Relaxed structures from a DFT study of these cases:
- tetrakis(tert-butoxo)hafnium adsorbed on a full inhibitor layer of acetylacetone (enol) (bound by Hacac → C5H7O2* + ½ H2; 2.7 per nm²) on bare Cu(111)
- the reaction [C5H7O2]* + Hf(OtBu)4 → OtBu* + [C5H7O2]Hf(OtBu)3* (Hf(OtBu)4 = tetrakis(tert-butoxo)hafnium) at a full inhibitor layer of acetylacetone (enol) (bound by Hacac → C5H7O2* + ½ H2; 2.7 per nm²) on bare Cu(111)
- the reaction Hf(OtBu)4 → C16H35HfO4* + H* (by C-H scission; Hf(OtBu)4 = tetrakis(tert-butoxo)hafnium) at a full inhibitor layer of acetylacetone (enol) (bound by Hacac → C5H7O2* + ½ H2; 2.7 per nm²) on bare Cu(111)
- the reaction Hf(OtBu)4 → Hf(OtBu)3* + OtBu* (Hf(OtBu)4 = tetrakis(tert-butoxo)hafnium) at a full inhibitor layer of acetylacetone (enol) (bound by Hacac → C5H7O2* + ½ H2; 2.7 per nm²) on bare Cu(111)
- tetrakis(tert-butoxo)hafnium adsorbed on a full inhibitor layer of acetylacetone (enol) (bound by Hacac → C5H7O2* + ½ H2; 2.7 per nm²), less one molecule per cell, on bare Cu(111)
- the reaction Hf(OtBu)4 → Hf(OtBu)3* + OtBu* (Hf(OtBu)4 = tetrakis(tert-butoxo)hafnium) at a full inhibitor layer of acetylacetone (enol) (bound by Hacac → C5H7O2* + ½ H2; 2.7 per nm²), less one molecule per cell, on bare Cu(111)
- the reaction Hf(OtBu)4 → C16H35HfO4* + H* (by C-H scission; Hf(OtBu)4 = tetrakis(tert-butoxo)hafnium) at a full inhibitor layer of acetylacetone (enol) (bound by Hacac → C5H7O2* + ½ H2; 2.7 per nm²), less one molecule per cell, on bare Cu(111)

They can include metastable forms and reference structures, such as a clean host or a free molecule. Learned potentials proposed many of the starting structures, and made any amorphous part.

A slab (C31Cu108H57HfO10), relaxed in r2SCAN+rVV10 with the first 54 atoms held:
207
Lattice="13.0813 0 0 -6.5407 11.3288 0 0 0 30" pbc="T T F"
Cu 2.907 0 6
Cu 7.267 0 6
Cu 11.628 0 6
Cu 0.727 1.259 6
Cu 5.087 1.259 6
Cu 9.448 1.259 6
Cu -1.454 2.518 6
Cu 2.907 2.518 6
Cu 7.267 2.518 6
Cu 0.727 3.776 6
Cu 5.087 3.776 6
Cu 9.448 3.776 6
Cu -1.454 5.035 6
Cu 2.907 5.035 6
Cu 7.267 5.035 6
Cu -3.634 6.294 6
Cu 0.727 6.294 6
Cu 5.087 6.294 6
Cu -1.454 7.553 6
Cu 2.907 7.553 6
Cu 7.267 7.553 6
Cu -3.634 8.811 6
Cu 0.727 8.811 6
Cu 5.087 8.811 6
Cu -5.814 10.07 6
Cu -1.453 10.07 6
Cu 2.907 10.07 6
Cu 1.454 0 8.056
Cu 5.814 0 8.056
Cu 10.174 0 8.056
Cu -0.727 1.259 8.056
Cu 3.634 1.259 8.056
Cu 7.994 1.259 8.056
Cu 1.454 2.518 8.056
Cu 5.814 2.518 8.056
Cu 10.174 2.518 8.056
Cu -0.727 3.776 8.056
Cu 3.634 3.776 8.056
Cu 7.994 3.776 8.056
Cu -2.907 5.035 8.056
Cu 1.454 5.035 8.056
Cu 5.814 5.035 8.056
Cu -0.727 6.294 8.056
Cu 3.634 6.294 8.056
Cu 7.994 6.294 8.056
Cu -2.907 7.553 8.056
Cu 1.454 7.553 8.056
Cu 5.814 7.553 8.056
Cu -5.087 8.811 8.056
Cu -0.727 8.811 8.056
Cu 3.634 8.811 8.056
Cu -2.907 10.07 8.056
Cu 1.454 10.07 8.056
Cu 5.814 10.07 8.056
Cu 2.167 1.249 10.077
Cu 10.891 1.245 10.086
Cu 6.535 1.266 10.117
Cu -0.008 2.505 10.083
Cu 4.352 2.5 10.085
Cu 8.689 2.503 10.123
Cu 2.17 3.763 10.084
Cu 6.537 3.759 10.13
Cu 10.886 3.756 10.086
Cu 0.018 5.041 10.11
Cu 4.354 5.025 10.077
Cu 8.702 5.014 10.095
Cu -2.191 6.271 10.08
Cu 2.177 6.292 10.114
Cu 6.553 6.287 10.125
Cu 0.018 7.542 10.103
Cu 4.339 7.545 10.104
Cu 8.719 7.541 10.149
Cu -2.196 8.804 10.133
Cu 2.171 8.8 10.105
Cu 6.542 8.788 10.091
Cu -4.358 10.038 10.111
Cu -0.024 10.04 10.146
Cu 4.353 10.062 10.081
Cu -2.182 11.303 10.104
Cu 2.164 11.314 10.081
Cu 6.528 11.321 10.076
Cu 2.867 0.024 12.095
Cu 0.71 1.246 12.134
Cu 5.048 1.245 12.115
Cu 9.454 1.22 12.122
Cu 2.885 2.494 12.127
Cu 11.636 2.476 12.127
Cu 0.729 3.723 12.134
Cu 9.485 3.693 12.117
Cu 5.029 3.756 12.114
Cu -1.411 4.965 12.098
Cu 2.909 4.978 12.107
Cu -3.568 6.245 12.099
Cu 5.058 6.267 12.109
Cu -1.436 7.483 12.058
Cu 5.072 8.828 12.11
Cu 2.922 10.093 12.106
Cu 7.231 10.108 12.085
Cu 0.727 11.323 12.122
Cu 5.083 11.317 12.134
Cu 7.252 2.471 12.247
Cu 7.183 5.015 12.157
Cu 0.713 6.194 12.211
Cu 2.982 7.549 12.165
Cu 7.185 7.558 12.189
Cu -3.642 8.798 12.218
Cu 0.703 8.856 12.179
Cu -1.458 10.091 12.229
O 1.491 7.548 13.489
O 8.7 5.08 13.584
O 8.196 8.068 13.887
O -2.408 9.293 13.942
O 6.975 2.893 14.189
H -1.957 5.373 14.604
C 9.105 4.876 14.808
H 2.829 3.371 14.852
H 3.704 6.995 14.863
C 1.621 7.57 14.928
H 5.895 8.988 14.877
H 2.842 9.353 14.893
H 4.963 0.171 15.036
H 11.306 0.318 15.037
H 10.216 1.713 14.974
H 2.566 5.635 14.955
H -2.978 6.747 14.989
C 7.989 8.718 14.97
H 1.102 9.664 14.999
C -2.851 9.806 15.031
H 0.448 1.092 15.06
H 2.739 1.629 15.109
C -2.809 5.692 15.225
H 0.127 6.049 15.174
H -0.519 7.703 15.18
C 7.563 2.973 15.304
C 2.768 6.648 15.313
C 1.906 9.007 15.346
C 0.31 7.072 15.514
C 10.894 1.142 15.62
C 2.607 2.595 15.595
C 8.554 3.922 15.645
C 6.632 8.582 15.584
C -4.123 9.543 15.558
C 0.203 1.904 15.734
H 6.393 7.522 15.705
C -1.921 10.737 15.745
H 7.433 0.952 15.944
C -1.13 2.065 16.136
C 1.217 2.785 16.108
H -1.034 10.181 16.066
C 7.182 1.944 16.336
H -2.553 5.561 16.274
H 3.32 2.721 16.412
H 2.885 6.609 16.398
H 1.99 9.089 16.433
H 10.301 0.761 16.455
H 6.099 1.964 16.479
H 6.543 9.097 16.539
H -4.385 10.033 16.486
H 8.993 3.855 16.632
H 0.346 7.072 16.607
H -2.379 11.211 16.612
O -1.513 2.983 16.934
O 1.042 3.796 16.88
H 7.683 2.094 17.291
H -2.032 7.83 17.375
H 8.863 6.619 17.532
H 3.249 5.13 18.129
Hf -0.439 4.236 18.337
O -2.024 5.371 18.409
H 2.396 7.512 18.48
C -1.918 7.768 18.459
C 8.982 6.541 18.614
H 11.983 0.458 18.681
H -0.853 7.723 18.701
H 8.495 5.623 18.95
H -2.342 8.673 18.902
H 10.512 1.374 19.047
C -2.62 6.523 18.994
O 0.826 5.49 19.117
H 8.477 7.393 19.079
C 3.161 4.971 19.205
H 2.951 3.912 19.373
C 11.347 0.828 19.489
C 2.305 7.307 19.549
O -0.438 2.832 19.637
H 4.113 5.217 19.68
C 2.027 5.822 19.776
H 1.483 7.907 19.947
H 3.23 7.615 20.042
H 4.413 11.301 20.045
H 0.918 0.662 20.171
C -0.93 1.75 20.403
C -2.462 6.433 20.51
H -1.401 6.402 20.77
H -2.937 5.522 20.882
C 0.276 1.015 20.982
H -2.921 7.291 21.005
H 10.42 2.849 21.074
C 1.849 5.533 21.265
H 1.588 4.483 21.406
C 11.266 2.312 21.511
H -0.033 0.153 21.578
H 0.857 1.689 21.613
H 1.044 6.147 21.675
H 2.766 5.745 21.821
H 10.879 1.513 22.148
H -1.245 3.008 22.128

A slab (C31Cu108H57HfO10), relaxed in r2SCAN+rVV10 with the first 54 atoms held:
207
Lattice="13.0813 0 0 -6.5407 11.3288 0 0 0 30" pbc="T T F"
Cu 2.907 0 6
Cu 7.267 0 6
Cu 11.628 0 6
Cu 0.727 1.259 6
Cu 5.087 1.259 6
Cu 9.448 1.259 6
Cu -1.454 2.518 6
Cu 2.907 2.518 6
Cu 7.267 2.518 6
Cu 0.727 3.776 6
Cu 5.087 3.776 6
Cu 9.448 3.776 6
Cu -1.454 5.035 6
Cu 2.907 5.035 6
Cu 7.267 5.035 6
Cu -3.634 6.294 6
Cu 0.727 6.294 6
Cu 5.087 6.294 6
Cu -1.454 7.553 6
Cu 2.907 7.553 6
Cu 7.267 7.553 6
Cu -3.634 8.811 6
Cu 0.727 8.811 6
Cu 5.087 8.811 6
Cu -5.814 10.07 6
Cu -1.453 10.07 6
Cu 2.907 10.07 6
Cu 1.454 0 8.056
Cu 5.814 0 8.056
Cu 10.174 0 8.056
Cu -0.727 1.259 8.056
Cu 3.634 1.259 8.056
Cu 7.994 1.259 8.056
Cu 1.454 2.518 8.056
Cu 5.814 2.518 8.056
Cu 10.174 2.518 8.056
Cu -0.727 3.776 8.056
Cu 3.634 3.776 8.056
Cu 7.994 3.776 8.056
Cu -2.907 5.035 8.056
Cu 1.454 5.035 8.056
Cu 5.814 5.035 8.056
Cu -0.727 6.294 8.056
Cu 3.634 6.294 8.056
Cu 7.994 6.294 8.056
Cu -2.907 7.553 8.056
Cu 1.454 7.553 8.056
Cu 5.814 7.553 8.056
Cu -5.087 8.811 8.056
Cu -0.727 8.811 8.056
Cu 3.634 8.811 8.056
Cu -2.907 10.07 8.056
Cu 1.454 10.07 8.056
Cu 5.814 10.07 8.056
Cu 2.169 1.25 10.074
Cu 6.522 1.242 10.079
Cu 10.892 1.245 10.091
Cu -0.013 2.504 10.084
Cu 4.36 2.515 10.117
Cu 8.709 2.507 10.094
Cu 2.17 3.759 10.081
Cu 6.525 3.771 10.128
Cu 10.889 3.758 10.091
Cu 0.018 5.04 10.109
Cu 4.363 5.012 10.103
Cu 8.698 5.014 10.109
Cu -2.187 6.271 10.079
Cu 2.179 6.291 10.108
Cu 6.558 6.286 10.126
Cu 0.021 7.542 10.101
Cu 4.337 7.548 10.097
Cu 8.724 7.543 10.149
Cu -2.195 8.805 10.136
Cu 2.169 8.803 10.106
Cu 6.541 8.789 10.091
Cu -4.36 10.037 10.114
Cu 4.35 10.064 10.08
Cu -2.187 11.303 10.105
Cu 2.163 11.315 10.084
Cu 6.527 11.319 10.075
Cu -0.023 10.038 10.153
Cu 2.87 0.026 12.093
Cu 0.707 1.246 12.125
Cu 5.071 1.236 12.126
Cu 9.448 1.225 12.14
Cu 7.268 2.436 12.094
Cu 2.881 2.488 12.132
Cu 11.634 2.476 12.144
Cu 0.727 3.722 12.126
Cu 9.475 3.68 12.134
Cu -1.415 4.959 12.105
Cu 2.902 4.976 12.094
Cu -3.541 6.256 12.101
Cu 5.052 6.305 12.082
Cu -1.428 7.486 12.06
Cu 5.069 8.836 12.11
Cu 2.919 10.099 12.109
Cu 7.229 10.115 12.088
Cu 0.722 11.326 12.14
Cu 5.079 11.322 12.135
Cu 5.03 3.719 12.228
Cu 7.219 5.011 12.169
Cu 0.709 6.189 12.2
Cu 2.973 7.555 12.162
Cu 7.192 7.574 12.185
Cu -3.639 8.8 12.226
Cu 0.704 8.858 12.186
Cu -1.457 10.087 12.235
O 1.477 7.526 13.489
O 8.734 5.153 13.605
O 6.146 4.306 13.907
O 8.185 8.069 13.901
O -2.43 9.331 13.956
H 1.918 3.024 14.846
C 8.745 5.192 14.897
H 2.435 5.522 14.919
H 3.636 6.829 14.855
C 1.583 7.503 14.928
H 5.876 9.002 14.892
H 4.739 0.335 15.026
H 12.304 1.156 15.025
H 1.596 1.296 15.021
C 7.968 8.726 14.977
H 2.891 9.221 14.963
C -2.888 9.852 15.034
H 9.988 0.741 15.081
C 6.435 4.306 15.147
H -2.243 5.136 15.094
H 0.004 6.052 15.098
H 1.169 9.618 15.06
H -2.941 6.745 15.155
H -0.549 7.737 15.166
H 9.099 2.26 15.295
C 2.684 6.518 15.299
C 1.933 8.91 15.393
C -3.084 5.714 15.498
C 0.241 7.049 15.481
C 1.625 2.243 15.561
C 6.612 8.582 15.591
C -4.155 9.568 15.561
C 7.667 4.754 15.663
H 6.375 7.52 15.697
C -1.995 10.838 15.722
C 9.747 1.53 15.792
C -0.853 1.924 15.784
H 5.128 2.771 15.794
H 4.457 4.386 15.921
H -1.029 10.371 15.929
C 5.369 3.802 16.071
C 0.306 2.6 16.163
H 2.387 2.219 16.343
C 10.964 2.232 16.307
H 2.801 6.459 16.384
H 2.007 8.953 16.483
H -4.43 10.064 16.483
H 9.178 1.124 16.633
H -3.073 5.666 16.583
H 0.262 7.006 16.574
H 6.525 9.084 16.553
H -2.423 11.224 16.646
H 7.796 4.756 16.738
O 0.328 3.561 17.016
H 5.662 3.841 17.119
O 10.778 3.1 17.222
H -2.112 7.921 17.428
H 2.729 4.774 17.947
H 8.659 7.054 17.86
H 2.045 7.179 18.474
C -1.923 7.932 18.504
Hf -0.985 4.19 18.559
O -2.347 5.577 18.649
H -0.856 7.773 18.675
H 10.889 0.654 18.776
C 8.86 7.023 18.934
H -2.197 8.916 18.892
C 2.804 4.595 19.021
H 2.592 3.539 19.201
C -2.727 6.832 19.192
H 3.824 4.808 19.348
O 0.505 5.197 19.277
H 9.29 2.476 19.437
H 8.298 6.195 19.371
H -4.575 7.957 19.375
C 2.097 6.947 19.541
H 12.251 0.243 19.83
C 11.204 0.552 19.816
C 1.796 5.467 19.769
O -1.208 2.838 19.904
H 3.093 7.209 19.904
H 1.363 7.564 20.063
H 4.062 11.101 20.287
C 11.044 1.883 20.546
C 9.596 2.36 20.478
C -2.44 6.82 20.691
H -1.375 6.644 20.86
H 8.926 1.648 20.965
H 9.497 3.327 20.976
H -3.004 6.02 21.174
H -2.717 7.769 21.154
C 1.812 5.141 21.261
H 1.535 4.097 21.413
H 2.8 5.312 21.693
H 1.088 5.766 21.788
H -0.53 1.449 22.027
C 11.508 1.765 21.993
H 10.905 1.038 22.54
H 11.426 2.733 22.492

A slab (C15Cu108H21O6), relaxed in r2SCAN+rVV10 with the first 54 atoms held:
150
Lattice="13.0813 0 0 -6.5407 11.3288 0 0 0 25" pbc="T T F"
Cu 2.907 0 6
Cu 7.267 0 6
Cu 11.628 0 6
Cu 0.727 1.259 6
Cu 5.087 1.259 6
Cu 9.448 1.259 6
Cu -1.454 2.518 6
Cu 2.907 2.518 6
Cu 7.267 2.518 6
Cu 0.727 3.776 6
Cu 5.087 3.776 6
Cu 9.448 3.776 6
Cu -1.454 5.035 6
Cu 2.907 5.035 6
Cu 7.267 5.035 6
Cu -3.634 6.294 6
Cu 0.727 6.294 6
Cu 5.087 6.294 6
Cu -1.454 7.553 6
Cu 2.907 7.553 6
Cu 7.267 7.553 6
Cu -3.634 8.811 6
Cu 0.727 8.811 6
Cu 5.087 8.811 6
Cu -5.814 10.07 6
Cu -1.453 10.07 6
Cu 2.907 10.07 6
Cu 1.454 0 8.056
Cu 5.814 0 8.056
Cu 10.174 0 8.056
Cu -0.727 1.259 8.056
Cu 3.634 1.259 8.056
Cu 7.994 1.259 8.056
Cu 1.454 2.518 8.056
Cu 5.814 2.518 8.056
Cu 10.174 2.518 8.056
Cu -0.727 3.776 8.056
Cu 3.634 3.776 8.056
Cu 7.994 3.776 8.056
Cu -2.907 5.035 8.056
Cu 1.454 5.035 8.056
Cu 5.814 5.035 8.056
Cu -0.727 6.294 8.056
Cu 3.634 6.294 8.056
Cu 7.994 6.294 8.056
Cu -2.907 7.553 8.056
Cu 1.454 7.553 8.056
Cu 5.814 7.553 8.056
Cu -5.087 8.811 8.056
Cu -0.727 8.811 8.056
Cu 3.634 8.811 8.056
Cu -2.907 10.07 8.056
Cu 1.454 10.07 8.056
Cu 5.814 10.07 8.056
Cu 6.538 1.241 10.075
Cu 2.172 1.254 10.064
Cu 10.905 1.264 10.102
Cu -0.027 2.507 10.105
Cu 4.365 2.517 10.111
Cu 8.724 2.519 10.095
Cu 2.175 3.764 10.07
Cu 6.535 3.778 10.134
Cu -0.022 5.026 10.108
Cu 4.363 5.008 10.1
Cu -2.193 6.261 10.124
Cu 2.178 6.279 10.082
Cu 6.549 6.283 10.126
Cu 0.004 7.539 10.075
Cu 4.346 7.538 10.073
Cu -2.202 8.802 10.13
Cu 2.174 8.798 10.084
Cu 6.53 8.794 10.093
Cu -4.367 10.044 10.105
Cu -0.027 10.044 10.115
Cu 4.344 10.063 10.073
Cu -2.18 11.301 10.093
Cu 2.168 11.307 10.069
Cu 6.534 11.31 10.092
Cu 10.902 3.76 10.188
Cu 8.712 5.012 10.151
Cu 8.716 7.549 10.151
Cu 2.896 0.048 12.063
Cu 0.744 1.234 12.11
Cu 5.088 1.239 12.108
Cu 9.438 1.172 12.068
Cu 7.257 2.43 12.084
Cu 2.889 2.501 12.125
Cu 0.759 3.744 12.076
Cu 2.874 5.022 12.112
Cu 0.754 6.29 12.116
Cu 5.003 6.315 12.089
Cu -1.392 7.53 12.081
Cu 2.881 7.538 12.14
Cu 0.745 8.789 12.13
Cu 5.01 8.803 12.103
Cu 2.886 10.039 12.131
Cu 7.226 10.101 12.115
Cu 0.73 11.296 12.124
Cu 5.066 11.272 12.111
Cu 5.009 3.723 12.207
Cu 9.444 3.703 12.183
Cu -1.411 5.022 12.232
Cu 7.238 5.005 12.188
Cu -3.547 6.301 12.152
Cu 7.156 7.566 12.156
Cu -3.605 8.824 12.206
Cu -1.407 10.079 12.214
Cu 11.676 2.403 12.257
O 8.35 5.937 13.72
O 6.042 4.439 13.825
O 7.932 8.805 13.778
O -2.517 9.633 13.928
O 9.299 3.282 14.16
O -1.313 4.812 14.249
C 11.502 2.457 14.545
C 10.073 2.393 14.61
C -0.853 3.689 14.603
H 1.146 4.433 14.795
H 5.719 9.785 14.835
H 4.797 0.706 14.858
C -5.27 9.45 14.886
C -2.928 10.295 14.941
H 8.444 1.056 14.989
H 12.021 1.598 14.958
C 8.251 5.941 14.994
H 0.997 2.686 15.145
C 6.074 4.736 15.067
H 10.052 0.32 15.226
C 0.515 3.66 15.238
C 9.46 1.229 15.344
H -3.338 7.428 15.265
H 4.007 4.825 15.499
C 6.466 9.389 15.535
C -4.232 10.193 15.454
C -1.94 11.224 15.573
H 4.71 3.229 15.687
C 7.127 5.435 15.665
H -2.848 5.795 15.657
C -3.675 6.507 15.746
H 6.202 8.341 15.705
H -0.99 10.706 15.722
C 4.89 4.292 15.868
H 0.395 3.891 16.302
H 9.422 1.474 16.411
H -4.456 10.747 16.356
H 4.246 0.319 16.511
H 6.424 9.941 16.472
H 7.094 5.56 16.739
H 9.179 6.684 16.796
H 5.005 4.478 16.935

A slab (C31Cu108H57HfO10), relaxed in r2SCAN+rVV10 with the first 54 atoms held:
207
Lattice="13.0813 0 0 -6.5407 11.3288 0 0 0 30" pbc="T T F"
Cu 2.907 0 6
Cu 7.267 0 6
Cu 11.628 0 6
Cu 0.727 1.259 6
Cu 5.087 1.259 6
Cu 9.448 1.259 6
Cu -1.454 2.518 6
Cu 2.907 2.518 6
Cu 7.267 2.518 6
Cu 0.727 3.776 6
Cu 5.087 3.776 6
Cu 9.448 3.776 6
Cu -1.454 5.035 6
Cu 2.907 5.035 6
Cu 7.267 5.035 6
Cu -3.634 6.294 6
Cu 0.727 6.294 6
Cu 5.087 6.294 6
Cu -1.454 7.553 6
Cu 2.907 7.553 6
Cu 7.267 7.553 6
Cu -3.634 8.811 6
Cu 0.727 8.811 6
Cu 5.087 8.811 6
Cu -5.814 10.07 6
Cu -1.453 10.07 6
Cu 2.907 10.07 6
Cu 1.454 0 8.056
Cu 5.814 0 8.056
Cu 10.174 0 8.056
Cu -0.727 1.259 8.056
Cu 3.634 1.259 8.056
Cu 7.994 1.259 8.056
Cu 1.454 2.518 8.056
Cu 5.814 2.518 8.056
Cu 10.174 2.518 8.056
Cu -0.727 3.776 8.056
Cu 3.634 3.776 8.056
Cu 7.994 3.776 8.056
Cu -2.907 5.035 8.056
Cu 1.454 5.035 8.056
Cu 5.814 5.035 8.056
Cu -0.727 6.294 8.056
Cu 3.634 6.294 8.056
Cu 7.994 6.294 8.056
Cu -2.907 7.553 8.056
Cu 1.454 7.553 8.056
Cu 5.814 7.553 8.056
Cu -5.087 8.811 8.056
Cu -0.727 8.811 8.056
Cu 3.634 8.811 8.056
Cu -2.907 10.07 8.056
Cu 1.454 10.07 8.056
Cu 5.814 10.07 8.056
Cu 6.531 1.231 10.081
Cu 2.18 1.252 10.062
Cu 10.893 1.263 10.127
Cu -0.023 2.516 10.129
Cu 4.366 2.519 10.104
Cu 8.718 2.498 10.112
Cu 2.152 3.756 10.11
Cu 6.533 3.767 10.12
Cu 10.901 3.766 10.126
Cu 0.01 5.011 10.084
Cu 4.363 5.007 10.096
Cu 8.701 5.021 10.097
Cu -2.202 6.283 10.061
Cu 2.162 6.282 10.103
Cu 6.55 6.288 10.132
Cu 4.34 7.541 10.07
Cu 0.014 7.556 10.094
Cu 2.152 8.799 10.107
Cu 6.538 8.786 10.088
Cu -4.357 10.04 10.1
Cu -0.011 10.024 10.15
Cu 4.336 10.052 10.074
Cu -2.176 11.297 10.09
Cu 2.184 11.325 10.118
Cu 6.526 11.321 10.058
Cu 8.718 7.548 10.152
Cu -2.19 8.791 10.151
Cu 2.883 0.022 12.073
Cu 0.742 1.2 12.075
Cu 5.078 1.232 12.1
Cu 7.256 2.439 12.095
Cu 2.913 2.481 12.118
Cu 9.435 3.738 12.096
Cu -1.441 5.036 12.084
Cu 2.902 5.018 12.114
Cu -3.603 6.275 12.109
Cu 5.047 6.302 12.087
Cu -1.421 7.508 12.107
Cu 2.912 7.517 12.116
Cu 5.052 8.798 12.098
Cu 2.918 10.039 12.118
Cu 7.238 10.087 12.066
Cu 0.719 11.31 12.121
Cu 5.1 11.267 12.078
Cu 9.428 1.198 12.231
Cu -1.436 2.488 12.209
Cu 0.791 3.739 12.207
Cu 5.023 3.747 12.208
Cu 7.23 5.029 12.154
Cu 0.741 6.267 12.155
Cu 7.196 7.567 12.203
Cu -3.638 8.798 12.219
Cu -1.445 10.077 12.197
Cu 0.795 8.777 12.338
H -0.777 6.251 13.05
O 8.787 5.084 13.713
O 6.263 4.036 13.843
O 10.421 1.936 13.925
O -0.257 3.302 13.931
O 8.186 8.176 13.934
O -2.474 9.527 13.943
C 0.878 9.026 14.33
H 3.144 7.202 14.361
H -0.192 9.141 14.534
H 1.338 10.005 14.507
H 0.871 6.12 14.64
H 4.527 0.712 14.72
H 5.83 9.254 14.697
H 3.615 10.751 14.75
H 2.068 2.279 14.879
C -5.176 8.964 14.906
C -2.995 10.177 14.919
C 10.912 1.36 14.962
C -0.015 2.606 14.978
C 6.257 4.528 15.024
C 8.619 5.297 14.973
H 4.224 5.074 15.123
H -2.992 6.798 15.24
H 3.503 8.722 15.2
C 2.931 7.796 15.26
C 1.442 8.077 15.391
C -4.278 9.912 15.418
C 10.13 0.214 15.512
C -0.934 1.702 15.527
C 0.677 6.765 15.502
C 6.521 8.872 15.462
C -2.173 11.284 15.502
H 9.082 0.487 15.647
C 1.353 2.742 15.574
H 1.622 3.798 15.644
C 7.404 5.069 15.625
H -2.437 5.161 15.577
H -0.399 6.946 15.555
H 6.258 7.824 15.625
C 4.941 4.515 15.736
C -3.281 5.848 15.703
H 4.565 3.49 15.795
H -1.182 10.91 15.777
H 3.277 7.226 16.128
H -4.62 10.517 16.247
H 3.895 0.423 16.365
H -0.63 1.159 16.413
H 0.993 6.236 16.406
H 6.39 9.446 16.378
H 3.99 11.157 16.45
H 1.438 2.263 16.548
O 1.268 8.758 16.642
H 4.989 4.95 16.734
H 7.333 5.364 16.664
H 6.382 2.03 16.826
H 9.607 6 16.764
H 8.831 2.484 16.872
H -1.772 8.601 17.247
H 4.81 7.934 17.829
C 6.363 2.094 17.916
O 7.868 0.256 18.05
C 8.846 2.437 17.962
H 6.183 3.133 18.201
H -3.265 8.38 18.173
C -2.284 8.859 18.179
H -2.431 9.941 18.204
H 5.538 1.481 18.288
H 9.798 2.008 18.281
H 8.78 3.459 18.344
Hf 1.332 9.664 18.313
H -0.674 6.661 18.394
C 7.686 1.591 18.483
H 2.795 6.602 18.521
C 5.057 8.101 18.879
H 5.566 9.063 18.964
H 5.743 7.315 19.207
O 2.95 9.149 19.246
C -1.193 6.915 19.321
O -0.203 9.091 19.334
H -2.13 6.355 19.357
C -1.451 8.419 19.379
C 3.042 6.779 19.572
C 3.783 8.107 19.719
H 3.647 5.942 19.93
C 7.66 1.603 20.01
H 2.112 6.804 20.144
H -0.574 6.606 20.165
H 6.848 0.968 20.375
H 8.604 1.22 20.403
H 7.509 2.614 20.397
C -2.14 8.802 20.684
H -2.291 9.883 20.722
H -3.111 8.312 20.773
C 4.102 8.385 21.184
H 4.603 9.349 21.28
H -1.522 8.511 21.534
H 4.751 7.611 21.599
H 3.181 8.417 21.768
